Relaxed surfaces of SrFe2P4O14 (P-1)

Miller indices refer to the conventional cell with roughly a = 4.8 Å, b = 7.1 Å, c = 7.8 Å, alpha = 89.8°, beta = 87.6°, gamma = 73.1°. A slab's termination, or an adsorbate's site, needn't be the most stable one. Unless it was free, the lattice is the bulk crystal's, which may come from another functional.

A (-112) slab (10 Fe, 70 O, 20 P and 5 Sr atoms), relaxed in r2SCAN+U with the first 69 atoms held:
105
Lattice="9.7223 0 0 -2.6984 10.5482 0 0 0 32.0414" pbc="T T F"
O 0.707 7.863 12.102
O 7.263 3.244 12.154
O 0.477 10.407 12.215
O 0.252 2.403 12.284
O 3.188 9.567 12.345
O 0.021 4.947 12.397
O 7.873 0.568 12.564
O 3.679 6.155 12.728
O -1.501 8.966 12.66
P 0.009 9.09 12.873
O 5.439 8.706 12.988
P 4.469 9.851 13.087
Sr 3.427 2.262 13.507
Fe 8.288 2.262 13.507
Fe 6.939 7.536 13.507
P -0.314 5.221 13.926
O -1.284 6.367 14.025
P 4.146 5.982 14.14
O 0.476 8.917 14.285
O 8.703 3.956 14.449
O 5.656 6.106 14.353
O 4.134 10.125 14.616
O 6.602 2.121 14.729
O 0.967 5.506 14.668
O 3.679 4.665 14.798
O 9.313 1.281 14.859
O 3.448 7.209 14.911
O 1.577 2.83 15.078
O 4.624 0.68 15.174
O 7.106 8.417 15.242
P 6.134 0.804 15.388
O 1.842 0.42 15.502
P 0.872 1.565 15.602
Fe 1.992 4.524 16.021
Sr 6.853 4.524 16.021
Fe 0.643 9.798 16.021
P 3.113 7.484 16.44
O 2.142 8.629 16.539
P 7.573 8.244 16.654
O 6.601 0.631 16.799
O -0.64 8.368 16.867
O 2.408 6.219 16.963
O 0.536 1.839 17.13
O 0.306 4.383 17.243
O 4.394 7.768 17.182
O 7.105 6.927 17.312
O 3.017 3.543 17.373
O 6.875 9.472 17.425
O 5.004 5.092 17.592
O 8.051 2.942 17.688
O 3.509 0.131 17.757
P -0.161 3.066 17.902
O 5.269 2.682 18.016
P 4.298 3.827 18.116
Fe 6.768 1.512 18.535
Sr 0.558 6.786 18.535
Fe 5.419 6.786 18.535
P 6.54 9.746 18.954
O 8.267 0.343 19.053
P 1.277 10.506 19.168
O 0.305 2.893 19.313
O 5.485 0.082 19.382
O 5.834 8.481 19.478
O 3.963 4.101 19.644
O -1.901 10.03 19.696
O 3.733 6.645 19.758
O 0.81 9.189 19.826
O 3.278 1.185 19.94
O 6.444 5.805 19.887
O 6.912 1.742 7.571
P 6.895 1.423 9.011
O 5.719 0.499 9.422
O 8.175 0.912 9.63
O 6.487 2.824 9.811
O -0.265 7.161 9.869
O 1.604 8.89 10.044
O 0.386 3.778 10.137
O 2.128 6.48 10.518
P 0.985 7.562 10.512
Sr 0.126 0.225 11.025
Fe 2.192 10.435 10.96
Fe 3.315 5.215 11.162
P 6.012 3.044 11.278
O 5.055 4.264 11.259
P 0.68 3.713 11.559
O 5.165 1.831 11.758
O 2.227 3.817 11.893
O 1.757 5.231 20.149
O -1.181 7.218 20.283
P 3.305 5.335 20.482
O -1.07 4.784 20.782
P 7.695 6.004 20.763
Fe 0.67 3.834 20.88
Sr 3.859 8.823 21.017
Fe -0.906 9.162 21.081
P 3 1.486 21.529
O 1.857 2.569 21.523
O 3.599 5.271 21.905
O 2.38 0.158 21.997
O 4.25 1.888 22.173
O 7.219 6.225 22.23
O 5.532 8.137 22.411
O -1.734 8.549 22.619
P 6.812 7.626 23.03
O 6.794 7.307 24.47

A (101) slab (6 Fe, 42 O, 12 P and 3 Sr atoms), relaxed in r2SCAN+U with the first 25 atoms held:
63
Lattice="7.1465 0 0 -1.4059 8.9256 0 0 0 27.6952" pbc="T T F"
O 5.032 3.815 11.742
Fe 1.424 1.166 11.827
Fe 4.295 5.629 11.827
O 3.557 7.443 11.911
O -0.084 2.407 12.091
O -0.981 6.401 12.338
P 5.81 2.962 12.713
O -0.724 8.818 13.109
O 4.89 1.763 13.204
O 2.4 2.17 13.391
P -0.754 7.378 13.513
O 3.793 5.316 13.719
Sr 1.431 4.53 13.848
O 6.215 3.744 13.976
P 3.615 1.682 14.182
O 0.461 6.89 14.304
O 5.118 7.297 14.492
O 3.585 0.242 14.586
P 4.198 6.098 14.983
O 3.842 2.659 15.357
O 2.945 6.653 15.604
O 6.451 1.617 15.784
Fe 5.713 3.431 15.869
Fe 1.437 7.894 15.869
O 4.975 5.245 15.953
O 4.06 5.884 7.391
O 4.719 3.641 8.444
O 5.161 8.387 8.358
P 4.029 5.03 8.565
O 2.517 4.646 8.983
O 6.636 1.906 9.107
Sr -0.174 6.944 9.196
P 6.507 0.424 9.48
Fe 5.925 3.428 9.838
O 2.087 7.444 9.817
O 4.749 5.589 9.865
O 0.353 4.517 10.042
O 5.124 0.431 10.286
P 1.832 4.08 10.295
O 2.024 2.601 10.443
O 0.505 0.078 10.46
P 2.701 8.251 10.92
O 2.381 4.859 11.492
O 3.093 0.189 11.647
O 1.25 0.087 16.006
O 0.281 4.331 16.318
P 0.064 0.669 16.685
O 0.764 6.646 17.214
O 4.845 8.486 17.245
O 3.765 0.111 17.353
P 0.516 5.218 17.591
Sr 2.883 2.649 17.875
O 5.422 3.076 17.908
O 0.618 1.419 17.971
P 3.485 8.416 18.198
O 6.244 5.375 18.432
O 1.448 4.462 18.47
O 3.368 7.068 18.721
P 5.413 4.214 19.065
Fe 6.453 1.879 19.225
O 5.186 0.58 19.313
O 4.017 4.448 19.432
O 6.279 3.485 20.142

A (012) slab (8 Fe, 56 O, 16 P and 4 Sr atoms, net moment 0.2 μB), relaxed in r2SCAN+U with the first 37 atoms held:
84
Lattice="4.8146 0 0 -0.9303 15.8256 0 0 0 30.231" pbc="T T F"
P -0.159 4.522 12.182
O 0.998 9.074 12.379
O 4.172 6.006 12.573
O 1.881 13.611 12.918
O 0.347 11.646 13.029
P 0.448 13.147 12.981
O 4.414 0.08 13.407
Sr 2.431 1.971 13.424
O 0.448 3.861 13.44
Fe -0.441 9.884 13.424
O 3.585 8.121 13.818
O 2.051 6.156 13.93
P 3.484 6.621 13.866
O -0.241 13.761 14.274
O 2.934 10.693 14.468
P -0.724 15.246 14.665
O 1.451 0.217 15.061
Fe 1.076 4.937 15.115
O 4.307 6.129 15.071
O 2.66 3.745 15.16
O 0.701 9.657 15.17
P 1.946 10.454 15.566
O 3.103 15.006 15.763
O 1.463 11.938 15.957
O 0.102 3.717 16.301
O 3.382 1.753 16.413
P 3.483 3.253 16.365
O 1.704 6.012 16.791
Sr -0.278 7.903 16.807
O 2.554 9.794 16.824
Fe 1.664 15.816 16.807
P 0.774 12.553 17.25
O 0.875 14.053 17.202
O -0.659 12.088 17.313
O 2.795 3.868 17.658
O 1.154 0.8 17.852
P 2.312 5.352 18.049
O 2.436 14.241 7.638
O 2.367 7.777 8.199
Fe 0.793 8.744 8.662
O 0.498 13.062 8.793
P 1.558 14.138 8.812
O 0.854 15.598 9.087
P 3.014 7.119 9.422
O 2.837 5.626 9.462
O -0.344 7.512 9.495
O 1.72 2.146 9.831
O 1.406 10.021 10.031
Sr 3.793 11.969 10.143
O 2.36 13.914 10.15
Fe 2.283 3.921 10.167
P 1.409 0.711 10.28
O 4.765 0.546 10.636
O 2.322 7.748 10.752
O 0.742 4.722 11.017
P 1.977 9.245 11.264
O 2.264 0.381 11.529
O 3.275 9.948 11.643
Fe 2.877 14.942 11.702
O 3.404 3.709 11.82
O -0.377 13.669 11.788
O 3.565 6.158 18.446
O 1.586 12.042 18.458
O 2.735 15.791 18.527
Fe 3.119 10.83 18.559
O -0.218 9.441 18.711
P 0.221 0.493 18.993
O 1.409 5.16 19.22
O -0.054 2.01 19.586
O 2.092 9.343 19.641
P 0.64 9.097 19.949
Fe -0.145 5.827 20.032
O 3.642 11.809 20.146
O -0.217 15.378 20.067
Sr 2.026 14.034 20.209
O 0.378 7.603 20.316
O 4.107 4.186 20.634
P 4.018 2.636 20.838
O 2.596 2.157 20.931
O 0.128 9.911 21.177
P -0.337 11.48 21.419
O 0.887 12.339 21.448
O 4.627 2.201 22.153
O 3.648 11.497 22.653

A (11-2) slab (8 Fe, 56 O, 16 P and 4 Sr atoms), relaxed in r2SCAN+U with the first 36 atoms held:
84
Lattice="7.3473 0 0 3.5947 12.1045 0 0 0 27.9742" pbc="T T F"
O 1.977 3.173 11.583
P 8.7 9.72 11.931
O 5.872 2.819 12.144
O 8.996 5.574 12.305
P 5.798 9.529 12.323
O 6.061 5.281 12.441
Fe 5.673 0.766 12.538
Sr 3.796 6.819 12.538
Fe 7.47 6.819 12.538
O 8.878 8.356 12.634
P 1.794 4.108 12.752
O 5.943 8.063 12.77
O 9.067 10.818 12.931
P 6.239 3.917 13.144
O 4.007 1.115 13.498
O 7.796 3.735 13.51
O 5.615 10.464 13.492
O 2.946 4.03 13.716
O 6.623 0.912 14.258
O 1.774 1.207 14.465
O 5.562 3.827 14.476
O 7.549 6.582 14.482
P 3.33 1.025 14.83
O 4.097 6.228 15.043
P 0.428 0.834 15.222
O 7.221 8.983 15.204
O 4.286 8.69 15.34
Fe 3.897 4.176 15.437
Fe 5.694 10.228 15.437
Sr 9.368 10.228 15.437
O 7.103 11.766 15.533
P 7.366 7.517 15.651
O 4.168 11.472 15.669
O 3.697 2.123 15.83
P 4.464 7.326 16.044
O 7.593 1.769 16.391
O 3.567 6.429 7.38
O 8.713 6.556 8.57
O 7.395 11.91 8.62
O 6.184 5.945 8.688
P 2.994 6.4 8.717
O 3.415 2.235 9.314
O 4.012 11.348 9.296
P 7.473 6.057 9.416
O 0.554 1.819 9.47
Sr 5.512 3.597 9.623
O 3.183 5.071 9.552
P 3.62 0.711 9.75
Fe 1.93 3.37 9.721
O 3.416 7.61 9.663
O 7.818 4.578 9.817
Fe 3.622 9.544 9.76
P 0.728 0.469 10.201
O 2.267 0.371 10.596
O 7.41 6.985 10.633
O 9.317 9.84 10.57
O 4.716 0.762 10.814
O 4.644 9.544 11.349
O 7.335 0.397 11.514
O 7.138 9.896 11.565
O 6.026 7.151 16.409
O 2.235 4.545 16.46
O 8.52 7.503 16.625
O 4.854 4.179 17.16
O 5.754 10.062 17.341
O 7.303 4.57 17.378
O 3.848 7.206 17.405
P 1.494 4.473 17.774
O 1.752 0.364 18.157
P 5.95 4.231 18.225
Fe 9.542 7.502 18.214
Fe 7.64 1.572 18.253
O 9.748 9.437 18.312
Sr 4.058 1.345 18.352
O 9.981 11.975 18.422
O 1.669 3.123 18.505
P 5.691 10.99 18.558
O 6.154 2.707 18.66
O 1.805 5.698 18.678
P 10.17 10.647 19.258
O 6.98 11.101 19.287
O 5.769 5.136 19.354
O 4.451 10.49 19.405
O 9.598 10.617 20.594

A (112) slab with H added as an adsorbate (6 Fe, 1 H, 42 O, 12 P and 3 Sr atoms, net moment 0.4 μB), relaxed in RPBE with the first 43 atoms held:
64
Lattice="7.5491 0 0 3.6625 11.8764 0 0 0 25.5006" pbc="T T F"
O 4.012 8.443 5.972
O 7.329 7.555 7.013
P 4.084 8.43 7.451
O 7.306 3.037 7.737
O 3.476 3.442 7.945
O 4.005 6.922 8.044
O 7.072 0.465 8.117
O 4.305 1.009 8.144
O 1.79 1.508 8.101
P 7.034 8.549 8.128
O 5.476 9.038 8.072
Sr 7.182 5.439 8.223
O 3.028 9.319 8.203
O 7.829 9.878 8.15
Fe 9.47 10.88 8.427
P 7.766 1.799 8.486
P 3.26 1.991 8.579
Fe 3.553 5.206 8.63
O 7.157 7.733 9.469
O 1.851 5.244 9.568
O 7.691 2.064 10.041
O 3.206 2.143 10.144
O 4.916 4.976 10.062
O 9.443 11.2 10.469
P 1.77 5.269 11.154
O 5.227 11.859 11.229
O 9.077 8.788 11.347
O 3.819 9.729 11.384
O 6.382 9.655 11.439
Fe 1.644 1.936 11.5
Sr 5.419 1.936 11.5
P 4.718 5.641 11.487
Fe 7.25 7.874 11.5
P 9.782 10.107 11.513
O 3.133 6.018 11.616
O 8.119 6.092 11.561
O 5.423 6.96 11.654
O 1.724 3.888 11.771
P 5.181 10.479 11.847
O 5.057 4.547 12.532
O 7.632 1.728 12.856
O 9.585 10.772 12.939
O 3.147 1.807 12.959
O 5.13 10.523 13.429
O 7.3 8.019 13.55
P 7.593 1.919 14.408
Fe 3.427 10.599 14.413
P 3.072 2.067 14.511
Fe 5.273 4.64 14.579
Sr 7.377 10.327 14.616
O 9.154 6.687 14.688
O 6.569 2.97 14.805
P 7.575 7.176 14.832
O 1.504 2.426 14.883
O 3.81 3.366 14.908
O 6.794 5.859 14.903
O 4.088 6.414 15.035
O 3.039 8.805 15.048
O 7.331 0.528 15.092
O 3.481 0.809 15.264
P 2.921 7.288 15.406
O 7.5 8.147 16.016
O 2.646 7.19 16.983
H 9.304 7.551 17.179

A (112) slab with H added as an adsorbate (6 Fe, 1 H, 42 O, 12 P and 3 Sr atoms, net moment 0.3 μB), relaxed in RPBE with the first 43 atoms held:
64
Lattice="7.5491 0 0 3.6625 11.8764 0 0 0 25.5006" pbc="T T F"
O 4.012 8.443 5.972
O 7.329 7.555 7.013
P 4.084 8.43 7.451
O 7.306 3.037 7.737
O 3.476 3.442 7.945
O 4.005 6.922 8.044
O 7.072 0.465 8.117
O 4.305 1.009 8.144
O 1.79 1.508 8.101
P 7.034 8.549 8.128
O 5.476 9.038 8.072
Sr 7.182 5.439 8.223
O 3.028 9.319 8.203
O 7.829 9.878 8.15
Fe 9.47 10.88 8.427
P 7.766 1.799 8.486
P 3.26 1.991 8.579
Fe 3.553 5.206 8.63
O 7.157 7.733 9.469
O 1.851 5.244 9.568
O 7.691 2.064 10.041
O 3.206 2.143 10.144
O 4.916 4.976 10.062
O 9.443 11.2 10.469
P 1.77 5.269 11.154
O 5.227 11.859 11.229
O 9.077 8.788 11.347
O 3.819 9.729 11.384
O 6.382 9.655 11.439
Fe 1.644 1.936 11.5
Sr 5.419 1.936 11.5
P 4.718 5.641 11.487
Fe 7.25 7.874 11.5
P 9.782 10.107 11.513
O 3.133 6.018 11.616
O 8.119 6.092 11.561
O 5.423 6.96 11.654
O 1.724 3.888 11.771
P 5.181 10.479 11.847
O 5.057 4.547 12.532
O 7.632 1.728 12.856
O 9.585 10.772 12.939
O 3.147 1.807 12.959
O 5.088 10.512 13.433
O 7.242 8.035 13.568
P 7.647 1.894 14.408
Fe 3.384 10.605 14.417
P 3.097 2.088 14.505
Fe 5.411 4.46 14.537
Sr 7.4 10.347 14.692
O 6.616 2.933 14.847
O 1.532 2.46 14.867
O 3.827 3.399 14.885
O 6.581 5.915 14.911
P 7.332 7.263 14.916
O 7.406 0.529 15.114
O 8.923 6.848 15.054
O 3.515 0.854 15.281
O 9.888 9.258 15.322
O 3.864 7.155 15.521
P 2.533 7.737 15.792
O 7.029 8.247 16.045
O 9.673 7.725 17.344
H 8.714 7.914 17.432

A (112) slab with H added as an adsorbate (6 Fe, 1 H, 42 O, 12 P and 3 Sr atoms), relaxed in RPBE with the first 43 atoms held:
64
Lattice="7.5491 0 0 3.6625 11.8764 0 0 0 25.5006" pbc="T T F"
O 4.012 8.443 5.972
O 7.329 7.555 7.013
P 4.084 8.43 7.451
O 7.306 3.037 7.737
O 3.476 3.442 7.945
O 4.005 6.922 8.044
O 7.072 0.465 8.117
O 4.305 1.009 8.144
O 1.79 1.508 8.101
P 7.034 8.549 8.128
O 5.476 9.038 8.072
Sr 7.182 5.439 8.223
O 3.028 9.319 8.203
O 7.829 9.878 8.15
Fe 9.47 10.88 8.427
P 7.766 1.799 8.486
P 3.26 1.991 8.579
Fe 3.553 5.206 8.63
O 7.157 7.733 9.469
O 1.851 5.244 9.568
O 7.691 2.064 10.041
O 3.206 2.143 10.144
O 4.916 4.976 10.062
O 9.443 11.2 10.469
P 1.77 5.269 11.154
O 5.227 11.859 11.229
O 9.077 8.788 11.347
O 3.819 9.729 11.384
O 6.382 9.655 11.439
Fe 1.644 1.936 11.5
Sr 5.419 1.936 11.5
P 4.718 5.641 11.487
Fe 7.25 7.874 11.5
P 9.782 10.107 11.513
O 3.133 6.018 11.616
O 8.119 6.092 11.561
O 5.423 6.96 11.654
O 1.724 3.888 11.771
P 5.181 10.479 11.847
O 5.057 4.547 12.532
O 7.632 1.728 12.856
O 9.585 10.772 12.939
O 3.147 1.807 12.959
O 5.049 10.52 13.415
O 7.333 8.084 13.603
P 7.664 1.837 14.413
P 3.088 2.186 14.494
Fe 5.502 4.382 14.504
Fe 3.298 10.476 14.5
Sr 7.267 10.612 14.601
O 1.516 2.515 14.84
O 3.788 3.53 14.814
O 6.586 2.818 14.896
O 6.712 5.906 14.9
P 7.323 7.307 14.926
O 7.517 0.456 15.093
O 3.592 8.556 15.143
O 3.544 1.012 15.332
O 8.796 7.299 15.522
O 9.243 9.884 15.776
H 5.506 8.134 15.859
O 6.484 8.249 15.962
P 9.897 8.482 16.133
O 2.614 8.114 17.535

A (112) slab (6 Fe, 42 O, 12 P and 3 Sr atoms), relaxed in RPBE with the first 43 atoms held:
63
Lattice="7.5491 0 0 3.6625 11.8764 0 0 0 25.5006" pbc="T T F"
O 4.012 8.443 5.972
O 7.329 7.555 7.013
P 4.084 8.43 7.451
O 7.306 3.037 7.737
O 3.476 3.442 7.945
O 4.005 6.922 8.044
O 7.072 0.465 8.117
O 4.305 1.009 8.144
O 1.79 1.508 8.101
P 7.034 8.549 8.128
O 5.476 9.038 8.072
Sr 7.182 5.439 8.223
O 3.028 9.319 8.203
O 7.829 9.878 8.15
Fe 9.47 10.88 8.427
P 7.766 1.799 8.486
P 3.26 1.991 8.579
Fe 3.553 5.206 8.63
O 7.157 7.733 9.469
O 1.851 5.244 9.568
O 7.691 2.064 10.041
O 3.206 2.143 10.144
O 4.916 4.976 10.062
O 9.443 11.2 10.469
P 1.77 5.269 11.154
O 5.227 11.859 11.229
O 9.077 8.788 11.347
O 3.819 9.729 11.384
O 6.382 9.655 11.439
Fe 1.644 1.936 11.5
Sr 5.419 1.936 11.5
P 4.718 5.641 11.487
Fe 7.25 7.874 11.5
P 9.782 10.107 11.513
O 3.133 6.018 11.616
O 8.119 6.092 11.561
O 5.423 6.96 11.654
O 1.724 3.888 11.771
P 5.181 10.479 11.847
O 5.057 4.547 12.532
O 7.632 1.728 12.856
O 9.585 10.772 12.939
O 3.147 1.807 12.959
O 5.101 10.502 13.433
O 7.344 8.012 13.532
P 7.579 1.879 14.422
Fe 3.399 10.542 14.371
P 3.074 2.071 14.515
Fe 5.029 4.869 14.574
O 3.925 6.429 14.792
Sr 7.318 10.305 14.775
O 1.501 2.362 14.9
O 6.535 2.859 14.859
O 3.769 3.404 14.884
O 6.673 5.867 14.85
O 9.026 6.707 14.927
P 7.468 7.195 14.872
O 2.946 8.824 14.956
O 7.364 0.427 15.056
O 3.536 0.832 15.262
P 2.868 7.317 15.547
O 7.173 8.189 15.988
O 2.944 7.3 17.026
